Relaxed structures from a DFT study of these cases:
- (cyclopentadienyl)tris(dimethylamido)hafnium adsorbed on a full inhibitor layer of 1,2,4-triazole (bound by triazole + OH* → C2H2N3* + H2O; 3.4 per nm²) on amorphous SiO2 with 4.1 OH per nm²
- the reaction [C2H2N3]* + HfCp(NMe2)3 → NMe2* + [C2H2N3]Hf(C5H5)(NMe2)2 (HfCp(NMe2)3 = (cyclopentadienyl)tris(dimethylamido)hafnium) at a full inhibitor layer of 1,2,4-triazole (bound by triazole + OH* → C2H2N3* + H2O; 3.4 per nm²) on amorphous SiO2 with 4.1 OH per nm²
- the reaction O-H* + HfCp(NMe2)3 → O-Hf(C5H5)(NMe2)2* + HNMe2 (HfCp(NMe2)3 = (cyclopentadienyl)tris(dimethylamido)hafnium) at a full inhibitor layer of 1,2,4-triazole (bound by triazole + OH* → C2H2N3* + H2O; 3.4 per nm²) on amorphous SiO2 with 4.1 OH per nm²
- (cyclopentadienyl)tris(dimethylamido)hafnium adsorbed on a full inhibitor layer of 1,2,4-triazole (bound by triazole + OH* → C2H2N3* + H2O; 3.4 per nm²), less one molecule per cell, on amorphous SiO2 with 4.1 OH per nm²
- the reaction O-H* + HfCp(NMe2)3 → O-Hf(C5H5)(NMe2)2* + HNMe2 (HfCp(NMe2)3 = (cyclopentadienyl)tris(dimethylamido)hafnium) at a full inhibitor layer of 1,2,4-triazole (bound by triazole + OH* → C2H2N3* + H2O; 3.4 per nm²), less one molecule per cell, on amorphous SiO2 with 4.1 OH per nm²
- the reaction [C2H2N3]* + HfCp(NMe2)3 → NMe2* + [C2H2N3]Hf(C5H5)(NMe2)2 (HfCp(NMe2)3 = (cyclopentadienyl)tris(dimethylamido)hafnium) at a full inhibitor layer of 1,2,4-triazole (bound by triazole + OH* → C2H2N3* + H2O; 3.4 per nm²), less one molecule per cell, on amorphous SiO2 with 4.1 OH per nm²

They can include metastable forms and reference structures, such as a clean host or a free molecule. Learned potentials proposed many of the starting structures, and made any amorphous part.

A slab (C21H40HfN18O55Si29), relaxed in r2SCAN+rVV10 with the first 34 atoms held:
164
Lattice="12.0481 0 0 -0.1842 12.0409 0 0 0 30" pbc="T T F"
H 6.495 8.504 6
H 1.397 2.37 6.221
H 5.891 4.253 6.189
H 11.44 11.547 6.236
O 0.269 11.591 6.618
O 0.771 2.226 6.933
O 8.161 3.645 7.092
H 10.633 4.226 7.212
Si 6.606 3.958 7.436
Si 6.571 8.685 7.449
Si 0.771 0.764 7.654
O 7.192 10.182 7.744
H 2.94 4.14 7.884
Si 9.444 3.98 8.027
O 5.941 2.668 8.148
O 7.549 7.546 8.092
O 5.076 8.57 8.086
O 2.237 0.405 8.21
O 6.488 5.182 8.481
O 9.145 0.083 8.704
O 11.695 0.874 8.784
O 9.067 5.368 8.81
O 3.884 10.753 8.875
O 9.703 2.679 8.951
Si 7.654 6.183 8.968
Si 7.948 10.878 9.001
Si 3.326 0.06 9.346
Si 10.2 1.178 9.301
Si 4.285 9.267 9.312
O 8.806 9.659 9.647
O 2.968 8.441 9.835
O 6.863 11.426 10.101
O 5.329 9.28 10.562
O 2.308 11.819 10.685
Si 3.003 4.303 9.335
O 3.018 5.898 9.476
O 4.472 1.161 9.66
Si 5.354 2.517 9.657
O 4.369 3.741 9.986
O 1.792 3.624 10.175
O 7.306 6.473 10.508
Si 2.866 7.029 10.587
O 6.536 2.636 10.767
O 10.33 1.086 10.905
Si 9.231 9.475 11.196
O 1.423 6.815 11.3
O 10.726 9.99 11.43
O 11.725 3.265 11.57
O 4.147 7.043 11.594
Si 1.292 3.329 11.691
O 9.032 7.973 11.735
Si 7.122 11.479 11.715
O 9.039 3.161 11.754
Si 10.447 2.351 11.924
Si 7.705 7.06 11.946
Si 5.002 8.396 11.935
Si 7.587 2.465 11.981
Si 2.002 0.301 12.132
O 7.895 0.88 12.085
O 8.222 10.376 12.072
O 1.968 1.937 12.223
O 0.31 11.841 12.329
O 6.451 7.945 12.519
O 1.657 4.599 12.67
Si 1.154 6.152 12.755
Si 11.419 10.616 12.752
O 5.944 11.21 12.806
O 8.128 5.875 12.938
O 4.033 9.249 12.912
O 2.75 11.606 13.234
O 11.666 6.206 13.317
O 0.242 9.382 13.321
O 10.723 1.799 13.414
O 7.049 2.869 13.456
O 10.263 11.239 13.722
O 1.898 7.198 13.771
Si 3.359 10.288 13.964
H 8.147 9.098 14.11
Si 10.191 0.649 14.405
Si 1.119 8.524 14.372
Si 5.884 11.413 14.435
Si 8.569 5.551 14.455
O 9.139 4.058 14.582
O 6.12 0.923 14.814
O 8.707 1.104 14.831
Si 7.344 1.985 14.799
N 5.905 5.706 14.81
Si 11.302 6.55 14.885
O 2.277 9.51 14.893
H 10.048 3.906 14.968
O 9.708 6.585 15.003
O 4.507 10.796 14.965
C 8.081 9.612 15.052
N 7.18 10.595 15.28
N 7.137 5.948 15.381
H 4.034 6.454 15.358
O 0.024 7.882 15.401
N 11.699 3.96 15.489
C 5.096 6.431 15.552
H 0.775 2.201 15.757
N -0.028 5.254 15.832
N 0.077 11.92 15.836
N 11.099 0.538 15.887
C 0.699 3.267 15.895
N 8.837 9.408 16.107
N 7.165 2.856 16.299
H 5.059 3.253 16.438
C 1.198 5.231 16.419
C 6.958 6.808 16.42
N 1.674 4.005 16.476
N 5.694 7.135 16.553
N 7.35 11.042 16.574
H 1.667 6.116 16.821
C 6.036 3.323 16.894
H 7.779 7.171 17.016
C 8.345 10.301 17.009
N 8.225 3.094 17.143
H 2.893 7.722 17.12
C 0.471 11.948 17.095
C 10.865 0.908 17.172
H 9.933 7.533 17.399
H 1.408 11.507 17.401
H 9.977 1.456 17.456
H 3.764 5.452 17.906
H 11.286 9.389 17.926
N 11.851 0.527 17.955
H 8.736 10.407 18.009
N 6.304 3.859 18.063
C 7.649 3.688 18.167
C 2.683 7.952 18.18
H 1.811 8.61 18.206
H 10.027 6.018 18.32
C 10.051 7.105 18.402
H 11.18 4.146 18.55
H 3.558 8.517 18.53
C 3.622 5.882 18.909
H 8.222 3.999 19.028
N 2.465 6.755 18.972
H 9.162 7.419 18.979
N 11.272 7.573 19.02
C 11.294 9.028 18.965
H 1.686 3.635 19.114
H 4.545 6.428 19.14
C 11.66 4.318 19.503
H 0.126 9.433 19.467
H 10.412 9.457 19.467
H 3.533 5.055 19.611
C 0.961 4.037 19.804
Hf 0.721 6.588 20.031
C 11.049 4.846 20.67
H 10.026 5.179 20.762
C 1.192 4.396 21.151
H 3.173 8.207 21.216
N 1.11 7.971 21.471
H 2.131 4.317 21.68
C -0.022 4.89 21.691
C 2.374 8.538 21.881
H 2.342 9.638 21.86
H 11.119 7.996 21.993
C 0.026 8.42 22.323
H -0.077 9.514 22.297
H 11.878 5.25 22.698
H 2.642 8.246 22.909
H 0.177 8.128 23.374

A slab (C21H40HfN18O55Si29), relaxed in r2SCAN+rVV10 with the first 34 atoms held:
164
Lattice="12.0481 0 0 -0.1842 12.0409 0 0 0 30" pbc="T T F"
H 6.495 8.504 6
H 1.397 2.37 6.221
H 5.891 4.253 6.189
H 11.44 11.547 6.236
O 0.269 11.591 6.618
O 0.771 2.226 6.933
O 8.161 3.645 7.092
H 10.633 4.226 7.212
Si 6.606 3.958 7.436
Si 6.571 8.685 7.449
Si 0.771 0.764 7.654
O 7.192 10.182 7.744
H 2.94 4.14 7.884
Si 9.444 3.98 8.027
O 5.941 2.668 8.148
O 7.549 7.546 8.092
O 5.076 8.57 8.086
O 2.237 0.405 8.21
O 6.488 5.182 8.481
O 9.145 0.083 8.704
O 11.695 0.874 8.784
O 9.067 5.368 8.81
O 3.884 10.753 8.875
O 9.703 2.679 8.951
Si 7.654 6.183 8.968
Si 7.948 10.878 9.001
Si 3.326 0.06 9.346
Si 10.2 1.178 9.301
Si 4.285 9.267 9.312
O 8.806 9.659 9.647
O 2.968 8.441 9.835
O 6.863 11.426 10.101
O 5.329 9.28 10.562
O 2.308 11.819 10.685
Si 3.004 4.302 9.332
O 3.04 5.897 9.463
O 4.476 1.158 9.66
Si 5.355 2.516 9.658
O 4.366 3.736 9.99
O 1.785 3.628 10.162
O 7.318 6.458 10.519
Si 2.864 7.024 10.575
O 6.534 2.644 10.772
O 10.319 1.087 10.906
Si 9.226 9.469 11.199
O 1.412 6.8 11.26
O 10.721 9.985 11.423
O 11.719 3.264 11.562
O 4.139 7.042 11.594
Si 1.286 3.331 11.68
Si 7.117 11.474 11.716
O 9.033 3.161 11.772
O 9.019 7.967 11.75
Si 10.444 2.35 11.928
Si 4.982 8.407 11.93
Si 7.578 2.467 11.993
Si 7.689 7.061 11.961
Si 1.997 0.305 12.13
O 7.873 0.881 12.096
O 8.221 10.375 12.072
O 1.965 1.941 12.211
O 0.303 11.848 12.315
O 6.425 7.943 12.518
O 1.66 4.603 12.651
Si 1.151 6.155 12.727
Si 11.417 10.619 12.741
O 5.935 11.183 12.793
O 4.007 9.257 12.896
O 8.025 5.895 13.017
O 2.743 11.618 13.238
O 11.667 6.214 13.286
O 0.251 9.388 13.294
O 10.727 1.797 13.414
O 7.033 2.884 13.466
O 1.907 7.211 13.717
O 10.26 11.237 13.713
Si 3.349 10.295 13.963
H 8.113 9.029 14.128
H 5.447 5.898 14.196
Si 1.129 8.523 14.337
Si 10.19 0.644 14.404
Si 5.887 11.392 14.423
Si 8.552 5.572 14.518
O 9.098 4.07 14.652
O 6.117 0.907 14.774
O 8.703 1.106 14.813
Si 7.336 1.974 14.801
Si 11.32 6.542 14.866
O 2.269 9.512 14.884
H 10.025 3.919 15
O 9.73 6.592 14.979
O 4.509 10.781 14.958
C 8.054 9.556 15.063
C 5.839 6.099 15.182
N 7.183 10.577 15.265
N 11.691 3.962 15.443
O 0.044 7.878 15.368
H 0.764 2.182 15.522
N 7.153 5.942 15.5
C 0.725 3.247 15.686
N 0.023 5.244 15.78
N 0.069 11.898 15.833
N 11.098 0.53 15.881
N 1.781 3.956 16.147
N 8.797 9.348 16.123
C 1.321 5.186 16.197
N 5.148 6.503 16.223
N 7.124 2.787 16.325
H 5.003 3.11 16.487
H 1.875 6.056 16.515
N 7.363 11.042 16.552
N 7.316 6.259 16.824
C 5.972 3.13 16.965
C 8.331 10.275 17.004
C 0.475 11.948 17.088
C 10.879 0.93 17.159
N 8.163 2.908 17.219
C 6.099 6.588 17.198
H 9.996 1.493 17.436
H 1.102 8.83 17.418
H 1.406 11.498 17.4
H 9.922 7.172 17.575
H 3.371 7.45 17.785
N 11.866 0.55 17.942
H 11.071 8.472 17.918
H 8.72 10.388 18.005
N 6.211 3.48 18.207
H 3.385 4.105 18.213
H 5.885 6.9 18.208
C 7.557 3.322 18.31
C 1.636 8.724 18.349
C 10.415 7.736 18.378
H 1.184 3.236 18.529
C 2.828 7.994 18.544
H 9.604 8.278 18.893
H 9.767 5.257 19.078
H 3.934 5.518 19.123
H 8.106 3.521 19.217
C 3.276 4.652 19.158
N 11.12 6.872 19.3
C 1.061 3.848 19.432
N 1.898 5.037 19.387
H 0.002 4.105 19.514
C 1.249 9.287 19.591
H 0.373 9.895 19.767
C 10.17 5.921 19.858
Hf 1.025 6.799 19.939
C 3.177 8.096 19.912
H 3.646 3.988 19.952
H 1.317 3.206 20.289
H 9.311 6.445 20.306
H 4.025 7.63 20.392
H 10.629 5.31 20.637
C 2.207 8.903 20.557
H 2.194 9.164 21.605
N 0.714 6.367 21.908
H 2.086 4.801 22.13
H 11.338 7.906 22.06
C 1.44 5.434 22.74
C 11.892 7.212 22.699
H 0.754 4.782 23.302
H 11.153 6.616 23.256
H 0.401 7.808 23.439
H 2.07 5.948 23.483

A slab (C21H40HfN18O55Si29), relaxed in r2SCAN+rVV10 with the first 34 atoms held:
164
Lattice="12.0481 0 0 -0.1842 12.0409 0 0 0 30" pbc="T T F"
H 6.495 8.504 6
H 1.397 2.37 6.221
H 5.891 4.253 6.189
H 11.44 11.547 6.236
O 0.269 11.591 6.618
O 0.771 2.226 6.933
O 8.161 3.645 7.092
H 10.633 4.226 7.212
Si 6.606 3.958 7.436
Si 6.571 8.685 7.449
Si 0.771 0.764 7.654
O 7.192 10.182 7.744
H 2.94 4.14 7.884
Si 9.444 3.98 8.027
O 5.941 2.668 8.148
O 7.549 7.546 8.092
O 5.076 8.57 8.086
O 2.237 0.405 8.21
O 6.488 5.182 8.481
O 9.145 0.083 8.704
O 11.695 0.874 8.784
O 9.067 5.368 8.81
O 3.884 10.753 8.875
O 9.703 2.679 8.951
Si 7.654 6.183 8.968
Si 7.948 10.878 9.001
Si 3.326 0.06 9.346
Si 10.2 1.178 9.301
Si 4.285 9.267 9.312
O 8.806 9.659 9.647
O 2.968 8.441 9.835
O 6.863 11.426 10.101
O 5.329 9.28 10.562
O 2.308 11.819 10.685
Si 3.002 4.304 9.335
O 3.015 5.899 9.471
O 4.473 1.161 9.66
Si 5.353 2.518 9.656
O 4.367 3.741 9.989
O 1.788 3.625 10.171
O 7.311 6.469 10.512
Si 2.868 7.029 10.585
O 6.54 2.636 10.759
O 10.325 1.085 10.907
Si 9.233 9.474 11.197
O 1.426 6.817 11.299
O 10.724 10 11.433
O 11.723 3.264 11.567
O 4.152 7.038 11.586
Si 1.291 3.331 11.689
O 9.034 7.971 11.738
Si 7.122 11.471 11.715
O 9.036 3.16 11.759
Si 10.446 2.352 11.924
Si 4.998 8.396 11.932
Si 7.582 2.465 11.978
Si 7.7 7.062 11.952
Si 2.006 0.305 12.133
O 7.879 0.878 12.093
O 8.231 10.378 12.077
O 1.973 1.942 12.219
O 0.313 11.85 12.338
O 6.449 7.956 12.517
O 1.654 4.601 12.668
Si 1.154 6.155 12.754
Si 11.417 10.627 12.756
O 5.947 11.174 12.8
O 4.015 9.244 12.899
O 8.098 5.885 12.966
O 2.759 11.614 13.235
O 11.664 6.213 13.309
O 0.243 9.389 13.314
O 10.72 1.804 13.414
O 7.034 2.879 13.446
O 10.271 11.247 13.744
O 1.896 7.202 13.77
Si 3.361 10.287 13.958
H 8.15 9.031 14.181
Si 10.184 0.662 14.413
Si 1.118 8.53 14.363
Si 5.897 11.385 14.428
Si 8.554 5.571 14.482
O 9.116 4.073 14.625
O 6.118 0.9 14.776
O 8.699 1.127 14.833
Si 7.323 1.983 14.783
N 5.89 5.844 14.917
Si 11.301 6.562 14.876
O 2.273 9.517 14.886
H 10.035 3.919 14.982
O 9.708 6.605 14.999
O 4.521 10.767 14.959
C 8.076 9.569 15.11
N 7.198 10.586 15.291
N 7.155 5.986 15.448
O 0.02 7.897 15.391
N 11.725 3.98 15.486
H 4.072 6.562 15.659
H 0.808 2.237 15.818
N -0.028 5.28 15.831
C 5.142 6.49 15.787
N 11.073 0.586 15.907
C 0.712 3.303 15.947
N 0.064 11.994 15.899
H 4.937 3.189 16.241
N 8.8 9.369 16.189
N 7.059 2.854 16.265
C 1.166 5.275 16.478
N 1.654 4.056 16.564
C 7.055 6.713 16.593
N 7.354 11.062 16.577
C 5.875 3.292 16.769
N 5.81 7.048 16.834
H 1.605 6.178 16.881
H 2.791 8.134 17.131
C 8.316 10.303 17.053
C 0.624 0.043 17.16
C 10.811 1.004 17.171
N 8.045 3.125 17.181
H 7.918 6.983 17.182
H 9.905 1.543 17.422
H 1.382 11.678 17.498
H 10.09 5.863 17.665
H 0.619 9.169 17.73
N 6.04 3.843 17.948
N 11.795 0.679 17.983
H 8.689 10.429 18.058
C 7.378 3.711 18.155
C 2.943 7.916 18.205
H 3.574 7.034 18.282
H 10.466 3.687 18.392
H 10.843 7.259 18.456
C 10.412 6.27 18.639
H 3.519 8.768 18.597
H 3.589 4.852 18.71
C 0.904 8.971 18.776
N 1.686 7.751 18.902
H 7.874 4.053 19.049
H 1.479 9.842 19.129
H 9.498 6.411 19.242
H 1.625 3.167 19.345
N 11.354 5.38 19.287
C 10.791 4.052 19.379
H -0.009 8.921 19.374
C 3.067 4.822 19.655
H 11.504 3.337 19.785
C 2.046 3.914 20.001
H 9.902 4.04 20.033
Hf 0.979 6.234 20.115
C 3.324 5.643 20.78
H 4.051 6.442 20.826
C 1.664 4.17 21.34
N 0.039 7.366 21.525
H 10.263 6.344 21.622
H 1.758 8.557 21.736
C 2.46 5.238 21.826
H 0.892 3.654 21.894
C 10.803 7.137 22.145
H 10.181 8.046 22.127
C 0.782 8.405 22.208
H 0.249 9.368 22.178
H 2.406 5.672 22.814
H 10.903 6.839 23.202
H 0.955 8.16 23.269

A slab (C21H40HfN18O55Si29), relaxed in r2SCAN+rVV10 with the first 34 atoms held:
164
Lattice="12.0481 0 0 -0.1842 12.0409 0 0 0 30" pbc="T T F"
H 6.495 8.504 6
H 1.397 2.37 6.221
H 5.891 4.253 6.189
H 11.44 11.547 6.236
O 0.269 11.591 6.618
O 0.771 2.226 6.933
O 8.161 3.645 7.092
H 10.633 4.226 7.212
Si 6.606 3.958 7.436
Si 6.571 8.685 7.449
Si 0.771 0.764 7.654
O 7.192 10.182 7.744
H 2.94 4.14 7.884
Si 9.444 3.98 8.027
O 5.941 2.668 8.148
O 7.549 7.546 8.092
O 5.076 8.57 8.086
O 2.237 0.405 8.21
O 6.488 5.182 8.481
O 9.145 0.083 8.704
O 11.695 0.874 8.784
O 9.067 5.368 8.81
O 3.884 10.753 8.875
O 9.703 2.679 8.951
Si 7.654 6.183 8.968
Si 7.948 10.878 9.001
Si 3.326 0.06 9.346
Si 10.2 1.178 9.301
Si 4.285 9.267 9.312
O 8.806 9.659 9.647
O 2.968 8.441 9.835
O 6.863 11.426 10.101
O 5.329 9.28 10.562
O 2.308 11.819 10.685
Si 3.022 4.252 9.324
O 3.017 5.848 9.463
O 4.476 1.156 9.663
Si 5.375 2.496 9.661
O 4.404 3.735 10
O 1.835 3.459 10.098
Si 2.856 7.01 10.538
O 7.335 6.392 10.575
O 6.545 2.583 10.797
O 10.342 1.057 10.899
O 1.388 6.79 11.192
Si 9.221 9.372 11.171
O 9.047 7.828 11.448
O 4.134 7.022 11.549
O 10.697 9.93 11.456
Si 1.347 3.237 11.635
O 11.775 3.219 11.552
O 9.073 3.14 11.692
H 5.364 4.936 11.703
Si 7.137 11.381 11.715
Si 10.481 2.332 11.893
Si 4.983 8.383 11.907
Si 7.659 2.385 11.952
Si 1.95 0.225 12.13
O 7.905 0.793 12.093
Si 7.737 7.047 12.122
O 8.211 10.259 12.087
O 1.957 1.853 12.244
O 0.266 11.748 12.315
O 1.831 4.545 12.483
O 6.417 8.01 12.506
Si 1.191 6.033 12.609
C 5.741 5.004 12.709
Si 11.379 10.529 12.78
O 5.929 11.105 12.791
O 3.954 9.183 12.882
N 6.957 5.49 12.963
O 11.713 5.897 13.162
O 2.638 11.487 13.248
O 10.646 1.792 13.394
O 0.137 9.273 13.399
O 7.28 2.796 13.48
O 1.878 7.092 13.643
O 8.54 7.257 13.662
N 5.069 4.661 13.811
O 10.298 11.19 13.812
Si 3.222 10.149 13.95
N 7.084 5.424 14.333
Si 1.026 8.308 14.336
Si 10.216 0.629 14.406
Si 5.724 11.374 14.377
O 5.989 0.908 14.639
Si 7.331 1.797 14.746
O 8.685 0.924 14.825
C 5.925 4.946 14.789
Si 11.47 6.006 14.776
O 2.184 9.311 14.888
O 4.372 10.724 14.929
Si 8.5 6.357 14.989
N 0.648 3.598 15.098
O 9.956 5.618 15.102
H 7.035 8.621 15.244
O -0.026 7.474 15.285
H 2.153 2.197 15.471
N 6.871 10.715 15.548
N 0.536 4.891 15.554
C 1.771 3.189 15.65
H 5.721 4.819 15.841
H 9.734 9.257 15.764
N 0.353 0.144 15.893
N 11.169 0.748 15.86
C 7.098 9.452 15.925
N 7.14 2.644 16.242
C 1.61 5.15 16.347
H 11.357 9.67 16.313
N 2.402 4.107 16.436
O 8.077 6.869 16.415
C 10.315 9.57 16.634
N 8.163 3.421 16.711
N 7.013 11.531 16.655
H 1.752 6.104 16.831
H 9.987 10.585 16.917
H 5.26 2.018 17.049
H 5.393 7.561 16.978
C 0.767 0.406 17.118
C 10.946 1.334 17.061
C 6.172 2.576 17.187
N 7.419 9.399 17.208
H 10.044 1.891 17.271
H 1.724 0.057 17.476
H 10.909 6.138 17.576
C 7.355 10.703 17.603
N 10.191 8.635 17.727
N 11.957 1.136 17.878
C 7.738 3.763 17.913
H 6.52 5.762 17.96
H 4.294 6.591 17.988
C 5.17 7.249 17.998
H 10.528 4.483 18.083
N 6.51 3.276 18.247
H 0.212 8.645 18.158
Hf 8.534 7.586 18.338
C 10.71 5.507 18.443
H 8.32 4.421 18.545
N 6.334 6.553 18.573
H 4.951 8.128 18.602
H 7.567 11.037 18.605
C 11.293 8.813 18.659
H 11.62 5.472 19.057
H 11.317 9.833 19.075
N 9.587 6.042 19.206
H 11.216 8.114 19.493
H 8.82 9.802 19.657
H 5.073 5.376 19.816
H 6.094 9.983 19.844
C 5.978 5.985 19.89
H 6.786 5.35 20.246
C 8.154 9.099 20.16
H 9.375 4.285 20.382
C 9.518 5.372 20.493
C 6.772 9.407 20.459
H 5.83 6.802 20.593
H 10.456 5.504 21.05
H 8.712 5.774 21.104
C 8.648 8.367 21.302
H 9.674 8.062 21.449
C 6.449 8.828 21.668
H 5.474 8.844 22.136
C 7.605 8.176 22.187
H 7.655 7.633 23.121

A slab (C19H33HfN17O55Si29), relaxed in r2SCAN+rVV10 with the first 34 atoms held:
154
Lattice="12.0481 0 0 -0.1842 12.0409 0 0 0 30" pbc="T T F"
H 6.495 8.504 6
H 1.397 2.37 6.221
H 5.891 4.253 6.189
H 11.44 11.547 6.235
O 0.269 11.591 6.618
O 0.771 2.226 6.933
O 8.161 3.645 7.092
H 10.633 4.226 7.212
Si 6.606 3.958 7.436
Si 6.571 8.685 7.449
Si 0.771 0.764 7.654
O 7.192 10.182 7.744
H 2.94 4.14 7.884
Si 9.444 3.98 8.027
O 5.941 2.668 8.148
O 7.549 7.546 8.092
O 5.076 8.57 8.086
O 2.237 0.405 8.21
O 6.488 5.182 8.481
O 9.145 0.083 8.704
O 11.695 0.874 8.784
O 9.067 5.368 8.81
O 3.884 10.753 8.875
O 9.703 2.679 8.951
Si 7.654 6.183 8.968
Si 7.948 10.878 9.001
Si 3.326 0.06 9.346
Si 10.2 1.178 9.301
Si 4.285 9.267 9.312
O 8.806 9.659 9.647
O 2.968 8.441 9.835
O 6.863 11.426 10.101
O 5.329 9.28 10.562
O 2.308 11.819 10.685
Si 3.019 4.247 9.325
O 3.007 5.842 9.469
O 4.475 1.155 9.663
Si 5.374 2.496 9.659
O 4.403 3.734 10
O 1.836 3.445 10.097
Si 2.859 7.011 10.539
O 7.334 6.377 10.576
O 6.55 2.581 10.789
O 10.342 1.06 10.9
O 1.394 6.806 11.2
Si 9.21 9.374 11.175
O 9.034 7.831 11.447
O 4.141 7.02 11.545
O 10.682 9.939 11.471
Si 1.349 3.233 11.637
O 11.777 3.219 11.556
O 9.072 3.138 11.717
H 5.317 4.93 11.724
Si 7.13 11.386 11.713
Si 10.483 2.331 11.899
Si 4.99 8.379 11.907
Si 7.653 2.382 11.953
Si 1.956 0.218 12.137
O 7.911 0.792 12.09
Si 7.734 7.026 12.118
O 8.194 10.255 12.094
O 1.957 1.849 12.251
O 0.271 11.741 12.334
O 1.838 4.55 12.471
O 6.426 8.006 12.507
Si 1.194 6.037 12.608
C 5.702 5.002 12.726
Si 11.37 10.531 12.795
O 5.907 11.126 12.773
O 3.958 9.173 12.884
N 6.924 5.479 12.966
O 11.714 5.9 13.146
O 2.651 11.481 13.255
O 10.665 1.782 13.395
O 0.121 9.272 13.412
O 7.233 2.788 13.469
O 8.562 7.191 13.644
O 1.866 7.089 13.66
N 5.036 4.669 13.836
O 10.289 11.187 13.834
Si 3.229 10.137 13.957
N 7.064 5.41 14.336
Si 1.012 8.308 14.347
Si 10.205 0.634 14.41
Si 5.723 11.37 14.366
O 5.968 0.896 14.671
Si 7.301 1.805 14.746
O 8.674 0.958 14.804
C 5.905 4.942 14.806
Si 11.474 5.991 14.761
H 7.567 8.782 14.829
O 2.179 9.308 14.889
O 4.393 10.691 14.937
N 0.663 3.598 15.041
Si 8.511 6.289 14.975
O 9.971 5.553 15.076
O -0.061 7.475 15.285
H 2.167 2.187 15.379
N 6.966 10.728 15.436
N 0.558 4.884 15.522
C 1.786 3.176 15.582
C 7.561 9.543 15.595
N 11.131 0.753 15.882
H 5.716 4.821 15.862
N 0.297 0.115 15.956
N 7.126 2.661 16.233
C 1.635 5.122 16.316
N 2.423 4.074 16.382
O 8.155 6.841 16.401
N 8.123 3.524 16.6
N 7.136 11.474 16.587
H 1.787 6.066 16.817
N 8.133 9.483 16.786
H 10.514 9.786 16.809
C 10.966 1.493 17.005
C 0.756 0.512 17.127
H 5.322 1.995 17.17
H 10.094 2.112 17.165
C 6.207 2.608 17.227
C 7.863 10.696 17.341
H 1.709 0.17 17.503
H 10.927 6.638 17.511
N 11.994 1.358 17.814
C 7.732 3.931 17.791
C 10.843 9.807 17.847
H 10.876 4.896 17.856
H 5.412 6.597 17.876
H -0.144 9.508 17.853
H 5.698 9.254 18.071
N 6.552 3.401 18.218
H 10.817 10.851 18.197
H 8.31 4.664 18.337
C 10.836 5.897 18.313
Hf 8.485 7.648 18.277
H 8.209 10.978 18.322
C 5.96 7.123 18.643
C 6.129 8.52 18.736
N 10.062 8.927 18.686
H 11.726 6.005 18.95
N 9.611 6.097 19.067
C 6.674 6.527 19.699
H 6.728 5.466 19.89
C 6.939 8.795 19.867
H 9.774 4.189 19.972
H 11.69 8.478 19.971
C 10.665 8.878 20.007
C 9.635 5.25 20.237
H 7.228 9.77 20.23
C 7.277 7.559 20.462
H 10.729 9.883 20.452
H 10.092 8.247 20.687
H 8.713 5.327 20.812
H 10.473 5.514 20.901
H 7.878 7.427 21.348

A slab (C10H17N15O55Si29), relaxed in r2SCAN+rVV10 with the first 34 atoms held:
126
Lattice="12.0481 0 0 -0.1842 12.0409 0 0 0 27.5" pbc="T T F"
H 6.495 8.504 6
H 1.397 2.37 6.221
H 5.891 4.253 6.189
H 11.44 11.547 6.235
O 0.269 11.591 6.618
O 0.771 2.226 6.933
O 8.161 3.645 7.092
H 10.633 4.226 7.212
Si 6.606 3.958 7.436
Si 6.571 8.685 7.449
Si 0.771 0.764 7.654
O 7.192 10.182 7.743
H 2.94 4.14 7.884
Si 9.444 3.98 8.027
O 5.941 2.668 8.148
O 7.549 7.546 8.092
O 5.076 8.57 8.086
O 2.237 0.405 8.21
O 6.488 5.182 8.481
O 9.145 0.083 8.704
O 11.695 0.874 8.784
O 9.067 5.368 8.81
O 3.884 10.753 8.875
O 9.703 2.679 8.951
Si 7.654 6.183 8.968
Si 7.948 10.878 9
Si 3.326 0.06 9.347
Si 10.2 1.178 9.301
Si 4.285 9.267 9.312
O 8.806 9.659 9.647
O 2.968 8.441 9.835
O 6.863 11.426 10.101
O 5.329 9.28 10.562
O 2.308 11.819 10.685
Si 3.007 4.289 9.329
O 3.033 5.875 9.533
Si 5.362 2.497 9.646
O 4.482 1.148 9.666
O 4.383 3.725 9.965
O 1.823 3.54 10.138
O 7.324 6.309 10.561
Si 2.839 7.044 10.602
O 6.546 2.616 10.762
O 10.358 1.085 10.9
Si 9.158 9.374 11.197
O 1.38 6.817 11.275
O 11.757 3.282 11.528
O 10.662 9.88 11.477
O 4.101 7.104 11.628
O 8.897 7.874 11.571
O 9.093 3.197 11.686
Si 1.323 3.3 11.666
H 4.902 4.796 11.66
Si 7.142 11.471 11.714
Si 7.673 2.447 11.895
Si 10.493 2.37 11.88
O 7.976 0.869 12.033
Si 5.02 8.421 11.95
Si 1.956 0.261 12.125
Si 7.643 6.873 12.094
O 8.181 10.325 12.091
O 1.925 1.892 12.231
O 0.273 11.761 12.277
O 6.453 7.988 12.534
O 1.722 4.585 12.588
C 5.275 4.891 12.66
Si 1.149 6.107 12.722
Si 11.39 10.54 12.746
O 5.958 11.344 12.843
N 6.453 5.445 12.905
O 4.082 9.304 12.941
O 11.682 6.059 13.325
O 2.675 11.571 13.253
O 10.716 1.836 13.384
O 7.253 2.852 13.415
O 8.595 6.419 13.386
O 0.208 9.341 13.385
O 1.898 7.167 13.719
O 10.275 11.228 13.732
N 4.641 4.467 13.763
Si 3.322 10.277 13.985
H 7.996 9.14 14.185
N 6.607 5.365 14.263
Si 10.276 0.654 14.371
Si 1.094 8.436 14.382
Si 5.838 11.501 14.461
Si 7.444 1.954 14.721
C 5.493 4.794 14.732
O 8.774 1.049 14.835
O 6.162 1.008 14.923
Si 8.279 5.94 14.915
Si 11.417 6.26 14.937
O 2.272 9.432 14.901
O 4.452 10.893 14.975
C 7.98 9.684 15.114
N 7.127 10.696 15.345
O 9.92 5.985 15.381
O 0.032 7.702 15.392
N 0.252 3.757 15.473
N 0.42 5.094 15.743
N 11.235 0.591 15.83
H 5.314 4.626 15.783
N 0.148 11.872 15.787
H 1.548 2.159 15.882
C 1.358 3.22 15.95
O 7.626 6.953 16.004
N 7.549 3.073 16.09
N 8.227 4.275 16.097
N 8.738 9.455 16.171
H 8.228 7.652 16.317
C 1.621 5.249 16.356
N 2.233 4.096 16.511
N 7.334 11.158 16.632
H 1.993 6.212 16.668
C 0.569 11.909 17.035
C 11.063 1.023 17.103
C 8.301 10.381 17.066
H 1.469 11.398 17.341
H 10.235 1.647 17.404
C 7.553 2.623 17.363
C 8.556 4.45 17.374
H 7.126 1.661 17.618
H 9.072 5.338 17.699
N 12.023 0.587 17.888
H 8.711 10.484 18.059
N 8.16 3.459 18.185
